Relaxed structures from a DFT study of the reaction Si-H* + SiH3(NSi2H6) → Si-SiH3* + disilazane (ligand exchange on a hydrogen-ended surface) on Si(100)-(2×1), with one H on each dimer atom

They can include metastable forms, forms that only their symmetry keeps from distorting, and reference structures, such as a clean host or a free molecule. Many lattices were held, and may come from another functional. Learned potentials proposed many of the starting structures, and made any amorphous part.

A slab (33 H, 1 N and 59 Si atoms), relaxed in r2SCAN+rVV10 with the first 32 atoms held:
93
Lattice="10.8715 0 0 0 10.8715 0 0 0 27.5" pbc="T T F"
H 0.806 0.806 6.006
H 6.239 0.804 6
H 1.912 1.912 6.006
H 7.35 1.914 6
H 3.524 3.524 6.006
H 8.957 3.522 6
H 4.63 4.63 6.006
H 10.068 4.632 6
H 0.804 6.239 6
H 6.242 6.242 6.006
H 7.348 7.348 6.006
H 1.914 7.35 6
H 3.522 8.957 6
H 8.959 8.959 6.006
H 4.632 10.068 6
H 10.066 10.066 6.006
Si 0 0 6.928
Si 5.436 0 6.928
Si 2.718 2.718 6.928
Si 8.154 2.718 6.928
Si 0 5.436 6.928
Si 5.436 5.436 6.928
Si 2.718 8.154 6.928
Si 8.154 8.154 6.928
Si 4.077 1.359 8.287
Si 9.513 1.359 8.287
Si 1.359 4.077 8.287
Si 6.795 4.077 8.287
Si 4.077 6.795 8.287
Si 9.513 6.795 8.287
Si 1.359 9.513 8.287
Si 6.795 9.513 8.287
Si 8.13 0.023 9.643
Si 5.459 2.694 9.641
Si 10.849 2.742 9.642
Si 8.178 5.413 9.641
Si 2.694 5.459 9.642
Si 0.023 8.13 9.642
Si 5.413 8.178 9.642
Si 2.743 10.849 9.641
Si 1.362 1.361 10.912
Si 4.076 4.074 10.913
Si 6.796 6.796 10.913
Si 9.511 9.51 10.915
Si 6.792 1.357 11.082
Si 9.512 4.078 11.081
Si 1.359 6.796 11.081
Si 4.078 9.515 11.082
Si 0.003 0.001 12.22
Si 2.719 2.717 12.232
Si 5.436 5.434 12.222
Si 8.153 8.152 12.233
Si 5.433 0.001 12.489
Si 8.15 2.719 12.477
Si -0.001 5.438 12.482
Si 2.719 8.156 12.479
Si 9.59 1.284 13.705
Si 4 1.438 13.732
Si 1.434 4.003 13.719
Si 6.716 4.155 13.716
Si 4.153 6.716 13.711
Si 9.437 6.871 13.726
Si 6.87 9.435 13.726
Si 1.282 9.592 13.716
Si 2.198 0.514 14.936
Si 0.497 2.215 14.932
Si 4.927 3.235 14.939
Si 3.223 4.933 14.936
Si 7.649 5.934 14.943
Si 5.945 7.634 14.929
Si 10.369 8.663 14.938
Si 8.67 10.366 14.922
H 5.308 10.807 16.208
H 2.547 0.138 16.339
H 0.115 2.589 16.326
H 5.309 2.877 16.336
H 2.847 5.316 16.329
H 8.014 5.546 16.338
H 5.545 7.989 16.323
H 10.754 8.295 16.332
H 8.305 10.763 16.31
H 8.086 8.272 17.574
Si 5.131 10.646 17.68
H 7.403 1.921 17.896
H 4.196 9.524 17.927
H 4.563 1.04 18.21
N 6.639 10.338 18.477
Si 7.268 8.741 18.726
H 9.058 0.438 18.863
Si 7.63 0.837 18.886
H 6.149 7.792 18.925
H 8.141 8.757 19.924
H 7.298 1.357 20.236

A slab (33 H, 1 N and 59 Si atoms), relaxed in r2SCAN+rVV10 with the first 32 atoms held:
93
Lattice="10.8715 0 0 0 10.8715 0 0 0 27.5" pbc="T T F"
H 0.806 0.806 6.006
H 6.239 0.804 6
H 1.912 1.912 6.006
H 7.35 1.914 6
H 3.524 3.524 6.006
H 8.957 3.522 6
H 4.63 4.63 6.006
H 10.068 4.632 6
H 0.804 6.239 6
H 6.242 6.242 6.006
H 7.348 7.348 6.006
H 1.914 7.35 6
H 3.522 8.957 6
H 8.959 8.959 6.006
H 4.632 10.068 6
H 10.066 10.066 6.006
Si 0 0 6.928
Si 5.436 0 6.928
Si 2.718 2.718 6.928
Si 8.154 2.718 6.928
Si 0 5.436 6.928
Si 5.436 5.436 6.928
Si 2.718 8.154 6.928
Si 8.154 8.154 6.928
Si 4.077 1.359 8.287
Si 9.513 1.359 8.287
Si 1.359 4.077 8.287
Si 6.795 4.077 8.287
Si 4.077 6.795 8.287
Si 9.513 6.795 8.287
Si 1.359 9.513 8.287
Si 6.795 9.513 8.287
Si 8.13 0.023 9.642
Si 5.458 2.694 9.641
Si 10.849 2.741 9.642
Si 8.177 5.413 9.642
Si 2.695 5.461 9.642
Si 0.023 8.132 9.641
Si 5.413 8.177 9.643
Si 2.743 10.848 9.642
Si 1.363 1.361 10.913
Si 4.077 4.077 10.912
Si 6.795 6.795 10.915
Si 9.512 9.513 10.914
Si 6.79 1.356 11.08
Si 9.512 4.077 11.08
Si 1.362 6.801 11.08
Si 4.078 9.514 11.084
Si 0.004 0 12.223
Si 2.72 2.72 12.23
Si 5.435 5.434 12.227
Si 8.152 8.157 12.23
Si 5.433 0.001 12.491
Si 8.148 2.714 12.475
Si 0.002 5.442 12.473
Si 2.719 8.159 12.486
Si 9.585 1.279 13.704
Si 3.997 1.44 13.731
Si 1.434 4.01 13.711
Si 6.715 4.145 13.717
Si 4.154 6.716 13.721
Si 9.441 6.874 13.713
Si 6.874 9.438 13.73
Si 1.281 9.596 13.725
Si 2.184 0.535 14.931
Si 0.486 2.231 14.92
Si 4.924 3.23 14.946
Si 3.221 4.932 14.94
Si 7.661 5.928 14.925
Si 5.962 7.624 14.924
Si 10.361 8.666 14.933
Si 8.662 10.373 14.95
H 2.506 0.207 16.348
H 0.114 2.608 16.316
H 5.296 2.862 16.343
H 2.842 5.312 16.333
H 8.029 5.561 16.325
H 5.619 7.945 16.337
H 10.737 8.289 16.329
H 4.929 10.347 16.849
Si 8.189 0.083 17.161
H 7.27 1.248 17.226
H 3.139 8.787 17.227
H 9.458 0.435 17.849
Si 4.129 9.661 17.905
H 7.57 9.8 17.859
H 5.207 7.741 18.717
H 3.445 10.716 18.692
N 5.074 8.707 18.984
H 6.06 10.707 20.306
Si 5.911 9.234 20.396
H 7.247 8.594 20.471
H 5.183 8.915 21.651

A slab (33 H, 1 N and 59 Si atoms), relaxed in r2SCAN+rVV10 with the first 32 atoms held:
93
Lattice="10.8715 0 0 0 10.8715 0 0 0 27.5" pbc="T T F"
H 0.806 0.806 6.005
H 6.239 0.804 6
H 1.912 1.912 6.005
H 7.35 1.914 6
H 3.524 3.524 6.005
H 8.957 3.522 6
H 4.63 4.63 6.005
H 10.068 4.632 6
H 0.804 6.239 6
H 6.242 6.242 6.005
H 7.348 7.348 6.005
H 1.914 7.35 6
H 3.522 8.957 6
H 8.959 8.959 6.005
H 4.632 10.068 6
H 10.066 10.066 6.005
Si 0 0 6.928
Si 5.436 0 6.928
Si 2.718 2.718 6.928
Si 8.154 2.718 6.928
Si 0 5.436 6.928
Si 5.436 5.436 6.928
Si 2.718 8.154 6.928
Si 8.154 8.154 6.928
Si 4.077 1.359 8.287
Si 9.513 1.359 8.287
Si 1.359 4.077 8.287
Si 6.795 4.077 8.287
Si 4.077 6.795 8.287
Si 9.513 6.795 8.287
Si 1.359 9.513 8.287
Si 6.795 9.513 8.287
Si 8.129 0.023 9.642
Si 5.458 2.695 9.643
Si 10.848 2.742 9.641
Si 8.177 5.412 9.64
Si 2.695 5.458 9.643
Si 0.023 8.13 9.642
Si 5.412 8.178 9.641
Si 2.742 10.848 9.64
Si 1.362 1.36 10.911
Si 4.077 4.076 10.917
Si 6.795 6.795 10.911
Si 9.511 9.512 10.914
Si 6.793 1.359 11.083
Si 9.511 4.077 11.079
Si 1.36 6.795 11.082
Si 4.077 9.515 11.081
Si 0.002 0.002 12.222
Si 2.717 2.716 12.231
Si 5.437 5.438 12.227
Si 8.151 8.152 12.227
Si 5.434 0.001 12.486
Si 8.152 2.72 12.48
Si 10.869 5.436 12.48
Si 2.72 8.156 12.48
Si 9.592 1.286 13.711
Si 3.998 1.434 13.729
Si 1.432 4 13.719
Si 6.72 4.157 13.719
Si 4.156 6.722 13.717
Si 9.434 6.87 13.72
Si 6.868 9.433 13.72
Si 1.282 9.592 13.715
Si 2.202 0.508 14.94
Si 0.502 2.212 14.94
Si 4.921 3.239 14.924
Si 3.22 4.937 14.931
Si 7.646 5.943 14.942
Si 5.944 7.644 14.943
Si 10.367 8.66 14.932
Si 8.669 10.361 14.913
H 2.558 0.119 16.338
H 5.361 0.052 16.336
H 0.124 2.587 16.335
H 5.291 2.891 16.325
H 2.849 5.309 16.328
H 8.025 5.566 16.337
H 5.564 8.012 16.338
H 10.738 8.292 16.331
H 8.3 10.748 16.301
H 8.008 2.525 16.826
Si 5.34 0.257 17.812
H 4.373 1.337 18.121
Si 7.562 2.273 18.224
H 7.603 9.005 18.318
N 6.91 0.676 18.419
H 4.909 9.863 18.455
H 6.531 3.282 18.567
H 9.347 10.611 18.792
Si 7.923 10.27 19.025
H 8.729 2.418 19.125
H 7.712 10.062 20.48

A slab (33 H, 1 N and 59 Si atoms), relaxed in r2SCAN+rVV10 with the first 32 atoms held:
93
Lattice="10.8715 0 0 0 10.8715 0 0 0 27.5" pbc="T T F"
H 0.806 0.806 6.005
H 6.239 0.804 6
H 1.912 1.912 6.005
H 7.35 1.914 6
H 3.524 3.524 6.005
H 8.957 3.522 6
H 4.63 4.63 6.005
H 10.068 4.632 6
H 0.804 6.239 6
H 6.242 6.242 6.005
H 7.348 7.348 6.005
H 1.914 7.35 6
H 3.522 8.957 6
H 8.959 8.959 6.005
H 4.632 10.068 6
H 10.066 10.066 6.005
Si 0 0 6.928
Si 5.436 0 6.928
Si 2.718 2.718 6.928
Si 8.154 2.718 6.928
Si 0 5.436 6.928
Si 5.436 5.436 6.928
Si 2.718 8.154 6.928
Si 8.154 8.154 6.928
Si 4.077 1.359 8.287
Si 9.513 1.359 8.287
Si 1.359 4.077 8.287
Si 6.795 4.077 8.287
Si 4.077 6.795 8.287
Si 9.513 6.795 8.287
Si 1.359 9.513 8.287
Si 6.795 9.513 8.287
Si 8.13 0.023 9.643
Si 5.459 2.694 9.643
Si 10.848 2.741 9.641
Si 8.178 5.411 9.64
Si 2.695 5.458 9.643
Si 0.023 8.13 9.642
Si 5.412 8.178 9.641
Si 2.742 10.848 9.64
Si 1.361 1.359 10.911
Si 4.077 4.076 10.917
Si 6.795 6.794 10.909
Si 9.512 9.512 10.915
Si 6.794 1.359 11.083
Si 9.512 4.076 11.08
Si 1.359 6.795 11.082
Si 4.078 9.514 11.08
Si 0.003 0.002 12.225
Si 2.716 2.715 12.23
Si 5.438 5.437 12.227
Si 8.151 8.15 12.225
Si 5.434 0 12.485
Si 8.154 2.718 12.482
Si 10.869 5.434 12.48
Si 2.72 8.156 12.48
Si 9.593 1.285 13.715
Si 3.997 1.434 13.727
Si 1.431 3.998 13.719
Si 6.72 4.156 13.72
Si 4.156 6.721 13.716
Si 9.434 6.868 13.718
Si 6.868 9.43 13.717
Si 1.284 9.591 13.717
Si 2.206 0.507 14.943
Si 0.505 2.21 14.944
Si 4.92 3.238 14.922
Si 3.219 4.937 14.93
Si 7.647 5.942 14.942
Si 5.944 7.643 14.942
Si 10.368 8.657 14.929
Si 8.668 10.356 14.912
H 2.571 0.12 16.339
H 0.128 2.585 16.339
H 5.284 2.889 16.324
H 2.849 5.31 16.327
H 8.025 5.57 16.338
H 5.568 8.015 16.337
H 10.736 8.288 16.329
H 8.294 10.734 16.301
H 5.434 0.076 16.386
H 8.04 2.608 16.724
Si 5.454 0.311 17.859
Si 7.631 2.401 18.142
H 4.462 1.368 18.171
N 7.027 0.795 18.408
H 6.587 3.399 18.473
H 7.739 9.133 18.507
H 5.078 9.921 18.541
H 9.501 10.783 18.688
H 8.816 2.606 19.009
Si 8.101 10.462 19.059
H 8.01 10.403 20.54

A slab (33 H, 1 N and 59 Si atoms), relaxed in r2SCAN+rVV10 with the first 32 atoms held:
93
Lattice="10.8715 0 0 0 10.8715 0 0 0 27.5" pbc="T T F"
H 0.806 0.806 6.005
H 6.239 0.804 6
H 1.912 1.912 6.005
H 7.35 1.914 6
H 3.524 3.524 6.005
H 8.957 3.522 6
H 4.63 4.63 6.005
H 10.068 4.632 6
H 0.804 6.239 6
H 6.242 6.242 6.005
H 7.348 7.348 6.005
H 1.914 7.35 6
H 3.522 8.957 6
H 8.959 8.959 6.005
H 4.632 10.068 6
H 10.066 10.066 6.005
Si 0 0 6.928
Si 5.436 0 6.928
Si 2.718 2.718 6.928
Si 8.154 2.718 6.928
Si 0 5.436 6.928
Si 5.436 5.436 6.928
Si 2.718 8.154 6.928
Si 8.154 8.154 6.928
Si 4.077 1.359 8.287
Si 9.513 1.359 8.287
Si 1.359 4.077 8.287
Si 6.795 4.077 8.287
Si 4.077 6.795 8.287
Si 9.513 6.795 8.287
Si 1.359 9.513 8.287
Si 6.795 9.513 8.287
Si 8.129 0.023 9.642
Si 5.459 2.694 9.641
Si 10.849 2.741 9.642
Si 8.177 5.413 9.641
Si 2.694 5.459 9.641
Si 0.023 8.13 9.641
Si 5.414 8.178 9.642
Si 2.743 10.849 9.641
Si 1.362 1.361 10.912
Si 4.076 4.075 10.912
Si 6.797 6.797 10.914
Si 9.512 9.512 10.913
Si 6.793 1.358 11.081
Si 9.512 4.078 11.08
Si 1.358 6.795 11.08
Si 4.08 9.516 11.081
Si 0.002 0 12.221
Si 2.719 2.718 12.231
Si 5.435 5.435 12.222
Si 8.154 8.155 12.233
Si 5.436 0.003 12.488
Si 8.152 2.718 12.478
Si 10.869 5.437 12.481
Si 2.718 8.157 12.476
Si 9.593 1.284 13.709
Si 3.999 1.438 13.73
Si 1.432 4.001 13.719
Si 6.718 4.157 13.715
Si 4.152 6.72 13.709
Si 9.436 6.871 13.725
Si 6.872 9.437 13.726
Si 1.284 9.592 13.714
Si 2.204 0.509 14.937
Si 0.503 2.21 14.936
Si 4.923 3.241 14.932
Si 3.22 4.939 14.932
Si 7.644 5.94 14.939
Si 5.942 7.64 14.927
Si 10.375 8.658 14.938
Si 8.677 10.361 14.926
H 5.552 0.201 16.157
H 2.565 0.125 16.332
H 0.116 2.582 16.329
H 5.299 2.901 16.337
H 2.846 5.315 16.327
H 8.011 5.555 16.334
H 5.551 8.008 16.317
H 10.758 8.292 16.334
H 8.332 10.761 16.32
Si 5.71 0.412 17.624
H 8.04 8.258 17.624
H 6.836 1.346 17.858
H 3.548 9.027 17.899
H 4.444 0.993 18.137
N 6.008 9.79 18.453
Si 7.596 9.153 18.728
H 8.56 10.272 18.849
H 5.021 7.398 18.927
Si 4.629 8.829 18.897
H 7.579 8.355 19.979
H 4.111 9.208 20.234

A slab (33 H, 1 N and 59 Si atoms), relaxed in r2SCAN+rVV10 with the first 32 atoms held:
93
Lattice="10.8715 0 0 0 10.8715 0 0 0 27.5" pbc="T T F"
H 0.806 0.806 6.006
H 6.239 0.804 6
H 1.912 1.912 6.006
H 7.35 1.914 6
H 3.524 3.524 6.006
H 8.957 3.522 6
H 4.63 4.63 6.006
H 10.068 4.632 6
H 0.804 6.239 6
H 6.242 6.242 6.006
H 7.348 7.348 6.006
H 1.914 7.35 6
H 3.522 8.957 6
H 8.959 8.959 6.006
H 4.632 10.068 6
H 10.066 10.066 6.006
Si 0 0 6.928
Si 5.436 0 6.928
Si 2.718 2.718 6.928
Si 8.154 2.718 6.928
Si 0 5.436 6.928
Si 5.436 5.436 6.928
Si 2.718 8.154 6.928
Si 8.154 8.154 6.928
Si 4.077 1.359 8.287
Si 9.513 1.359 8.287
Si 1.359 4.077 8.287
Si 6.795 4.077 8.287
Si 4.077 6.795 8.287
Si 9.513 6.795 8.287
Si 1.359 9.513 8.287
Si 6.795 9.513 8.287
Si 8.131 0.025 9.643
Si 5.46 2.695 9.642
Si 10.847 2.741 9.642
Si 8.177 5.412 9.641
Si 2.695 5.46 9.642
Si 0.024 8.131 9.642
Si 5.412 8.177 9.642
Si 2.741 10.849 9.641
Si 1.359 1.359 10.913
Si 4.078 4.078 10.913
Si 6.794 6.792 10.912
Si 9.514 9.513 10.914
Si 6.797 1.363 11.083
Si 9.51 4.076 11.083
Si 1.359 6.795 11.081
Si 4.075 9.513 11.081
Si 0 0.001 12.23
Si 2.719 2.718 12.223
Si 5.436 5.435 12.23
Si 8.153 8.152 12.222
Si 5.436 0.004 12.476
Si 8.153 2.721 12.491
Si 10.868 5.436 12.479
Si 2.716 8.155 12.482
Si 9.591 1.283 13.726
Si 4.001 1.438 13.716
Si 1.437 4.002 13.712
Si 6.715 4.156 13.731
Si 4.152 6.719 13.718
Si 9.434 6.873 13.717
Si 6.87 9.437 13.708
Si 1.282 9.589 13.723
Si 2.219 0.504 14.938
Si 0.521 2.206 14.928
Si 4.92 3.228 14.939
Si 3.22 4.932 14.935
Si 7.638 5.957 14.935
Si 5.937 7.658 14.933
Si 10.363 8.658 14.939
Si 8.66 10.357 14.926
H 8.242 2.886 16.18
H 2.601 0.135 16.333
H 0.169 2.598 16.324
H 5.279 2.847 16.336
H 2.839 5.308 16.329
H 8.014 5.612 16.339
H 5.564 8.039 16.328
H 10.733 8.276 16.334
H 8.265 10.724 16.315
H 10.742 0.073 17.627
Si 8.404 3.083 17.648
H 6.23 0.842 17.897
H 9.537 4.007 17.887
H 7.144 3.669 18.168
N 8.694 1.581 18.465
Si 10.278 0.936 18.748
Si 7.311 0.615 18.889
H 0.373 2.046 18.917
H 7.693 10.053 18.883
H 10.238 0.105 19.977
H 6.798 0.969 20.235

A slab (26 H and 57 Si atoms), relaxed in r2SCAN+rVV10 with the first 32 atoms held:
83
Lattice="10.8715 0 0 0 10.8715 0 0 0 27.5" pbc="T T F"
H 0.806 0.806 6.005
H 6.239 0.804 6
H 1.912 1.912 6.005
H 7.35 1.914 6
H 3.524 3.524 6.005
H 8.957 3.522 6
H 4.63 4.63 6.005
H 10.068 4.632 6
H 0.804 6.239 6
H 6.242 6.242 6.005
H 7.348 7.348 6.005
H 1.914 7.35 6
H 3.522 8.957 6
H 8.959 8.959 6.005
H 4.632 10.068 6
H 10.066 10.066 6.005
Si 0 0 6.928
Si 5.436 0 6.928
Si 2.718 2.718 6.928
Si 8.154 2.718 6.928
Si 0 5.436 6.928
Si 5.436 5.436 6.928
Si 2.718 8.154 6.928
Si 8.154 8.154 6.928
Si 4.077 1.359 8.287
Si 9.513 1.359 8.287
Si 1.359 4.077 8.287
Si 6.795 4.077 8.287
Si 4.077 6.795 8.287
Si 9.513 6.795 8.287
Si 1.359 9.513 8.287
Si 6.795 9.513 8.287
Si 8.13 0.024 9.642
Si 5.459 2.695 9.642
Si 10.848 2.741 9.641
Si 8.177 5.411 9.64
Si 2.694 5.459 9.642
Si 0.023 8.131 9.641
Si 5.412 8.178 9.642
Si 2.743 10.848 9.641
Si 1.361 1.36 10.911
Si 4.077 4.077 10.914
Si 6.794 6.793 10.911
Si 9.512 9.512 10.913
Si 6.794 1.36 11.082
Si 9.511 4.076 11.082
Si 1.358 6.796 11.081
Si 4.077 9.514 11.082
Si 0.001 0.001 12.224
Si 2.718 2.718 12.227
Si 5.436 5.436 12.227
Si 8.152 8.151 12.224
Si 5.436 0.002 12.484
Si 8.151 2.718 12.484
Si 10.869 5.436 12.48
Si 2.717 8.156 12.481
Si 9.59 1.278 13.715
Si 3.998 1.438 13.724
Si 1.433 4.001 13.716
Si 6.714 4.155 13.723
Si 4.154 6.72 13.715
Si 9.431 6.87 13.718
Si 6.874 9.434 13.716
Si 1.281 9.594 13.718
Si 2.207 0.51 14.94
Si 0.504 2.213 14.936
Si 4.92 3.233 14.939
Si 3.22 4.935 14.933
Si 7.643 5.945 14.94
Si 5.94 7.648 14.937
Si 10.362 8.662 14.93
Si 8.66 10.365 14.944
H 2.582 0.13 16.334
H 0.127 2.595 16.329
H 5.286 2.868 16.339
H 2.843 5.313 16.327
H 8.021 5.567 16.334
H 5.556 8.024 16.33
H 10.74 8.286 16.325
Si 8.08 0.079 17.127
H 7.032 1.132 17.103
H 9.266 0.605 17.85
H 7.557 9.77 17.862

A slab (26 H and 57 Si atoms), relaxed in r2SCAN+rVV10 with the first 32 atoms held:
83
Lattice="10.8715 0 0 0 10.8715 0 0 0 27.5" pbc="T T F"
H 0.806 0.806 6.005
H 6.239 0.804 6
H 1.912 1.912 6.005
H 7.35 1.914 6
H 3.524 3.524 6.005
H 8.957 3.522 6
H 4.63 4.63 6.005
H 10.068 4.632 6
H 0.804 6.239 6
H 6.242 6.242 6.005
H 7.348 7.348 6.005
H 1.914 7.35 6
H 3.522 8.957 6
H 8.959 8.959 6.005
H 4.632 10.068 6
H 10.066 10.066 6.005
Si 0 0 6.928
Si 5.436 0 6.928
Si 2.718 2.718 6.928
Si 8.154 2.718 6.928
Si 0 5.436 6.928
Si 5.436 5.436 6.928
Si 2.718 8.154 6.928
Si 8.154 8.154 6.928
Si 4.077 1.359 8.287
Si 9.513 1.359 8.287
Si 1.359 4.077 8.287
Si 6.795 4.077 8.287
Si 4.077 6.795 8.287
Si 9.513 6.795 8.287
Si 1.359 9.513 8.287
Si 6.795 9.513 8.287
Si 8.13 0.024 9.642
Si 5.459 2.695 9.642
Si 10.848 2.742 9.642
Si 8.178 5.41 9.64
Si 2.694 5.459 9.642
Si 0.023 8.131 9.641
Si 5.412 8.177 9.641
Si 2.742 10.848 9.641
Si 1.361 1.36 10.912
Si 4.077 4.076 10.914
Si 6.794 6.792 10.91
Si 9.512 9.512 10.913
Si 6.795 1.36 11.082
Si 9.511 4.076 11.082
Si 1.358 6.795 11.081
Si 4.078 9.514 11.081
Si 0 0.002 12.224
Si 2.719 2.717 12.229
Si 5.436 5.436 12.227
Si 8.153 8.149 12.221
Si 5.436 0.002 12.483
Si 8.151 2.719 12.485
Si 10.869 5.436 12.48
Si 2.717 8.156 12.48
Si 9.59 1.28 13.717
Si 4 1.437 13.726
Si 1.434 4 13.717
Si 6.715 4.156 13.722
Si 4.153 6.72 13.717
Si 9.431 6.871 13.718
Si 6.875 9.433 13.711
Si 1.282 9.594 13.715
Si 2.207 0.508 14.939
Si 0.506 2.213 14.937
Si 4.922 3.233 14.94
Si 3.221 4.934 14.934
Si 7.643 5.945 14.94
Si 5.942 7.65 14.936
Si 10.363 8.663 14.928
Si 8.658 10.364 14.943
H 2.576 0.126 16.334
H 0.13 2.593 16.33
H 5.29 2.869 16.338
H 2.844 5.312 16.328
H 8.022 5.567 16.334
H 5.562 8.031 16.328
H 10.743 8.287 16.323
Si 8.038 0.04 17.124
H 6.901 0.996 17.096
H 9.174 0.663 17.848
H 7.616 9.691 17.858

A slab (26 H and 57 Si atoms), relaxed in r2SCAN+rVV10 with the first 32 atoms held:
83
Lattice="10.8715 0 0 0 10.8715 0 0 0 27.5" pbc="T T F"
H 0.806 0.806 6.006
H 6.239 0.804 6
H 1.912 1.912 6.006
H 7.35 1.914 6
H 3.524 3.524 6.006
H 8.957 3.522 6
H 4.63 4.63 6.006
H 10.068 4.632 6
H 0.804 6.239 6
H 6.242 6.242 6.006
H 7.348 7.348 6.006
H 1.914 7.35 6
H 3.522 8.957 6
H 8.959 8.959 6.006
H 4.632 10.068 6
H 10.066 10.066 6.006
Si 0 0 6.928
Si 5.436 0 6.928
Si 2.718 2.718 6.928
Si 8.154 2.718 6.928
Si 0 5.436 6.928
Si 5.436 5.436 6.928
Si 2.718 8.154 6.928
Si 8.154 8.154 6.928
Si 4.077 1.359 8.287
Si 9.513 1.359 8.287
Si 1.359 4.077 8.287
Si 6.795 4.077 8.287
Si 4.077 6.795 8.287
Si 9.513 6.795 8.287
Si 1.359 9.513 8.287
Si 6.795 9.513 8.287
Si 8.13 0.024 9.643
Si 5.459 2.695 9.642
Si 10.849 2.741 9.642
Si 8.178 5.412 9.641
Si 2.695 5.459 9.643
Si 0.023 8.131 9.642
Si 5.413 8.177 9.642
Si 2.743 10.848 9.641
Si 1.362 1.36 10.911
Si 4.077 4.077 10.914
Si 6.795 6.793 10.912
Si 9.512 9.512 10.915
Si 6.795 1.36 11.082
Si 9.511 4.075 11.082
Si 1.359 6.795 11.082
Si 4.078 9.513 11.082
Si 0.004 0 12.224
Si 2.718 2.718 12.227
Si 5.437 5.435 12.227
Si 8.152 8.152 12.226
Si 5.436 0.001 12.484
Si 8.152 2.717 12.485
Si 10.869 5.435 12.48
Si 2.718 8.155 12.481
Si 9.592 1.277 13.714
Si 3.999 1.437 13.722
Si 1.434 4 13.717
Si 6.716 4.154 13.724
Si 4.155 6.718 13.716
Si 9.432 6.869 13.719
Si 6.873 9.434 13.719
Si 1.283 9.592 13.719
Si 2.209 0.509 14.939
Si 0.505 2.211 14.937
Si 4.922 3.23 14.94
Si 3.221 4.932 14.934
Si 7.644 5.944 14.941
Si 5.94 7.647 14.939
Si 10.362 8.661 14.929
Si 8.661 10.365 14.944
H 2.588 0.13 16.333
H 0.126 2.593 16.329
H 5.289 2.861 16.338
H 2.844 5.311 16.328
H 8.023 5.567 16.335
H 5.555 8.023 16.331
H 10.738 8.287 16.325
Si 8.137 0.075 17.143
H 7.2 1.228 17.168
H 7.51 9.801 17.849
H 9.38 0.457 17.862

A free molecule (7 H, 1 N and 2 Si atoms), relaxed in r2SCAN+rVV10:
10
pbc="F F F"
H -0.114 -0.072 -1.641
Si -0.405 1.502 0.075
N -0.048 -0.029 -0.632
Si 0.42 -1.491 0.148
H 0.093 1.478 1.468
H 0.261 2.591 -0.682
H -1.86 1.802 0.095
H 1.871 -1.78 0.012
H 0.098 -1.358 1.587
H -0.316 -2.643 -0.431
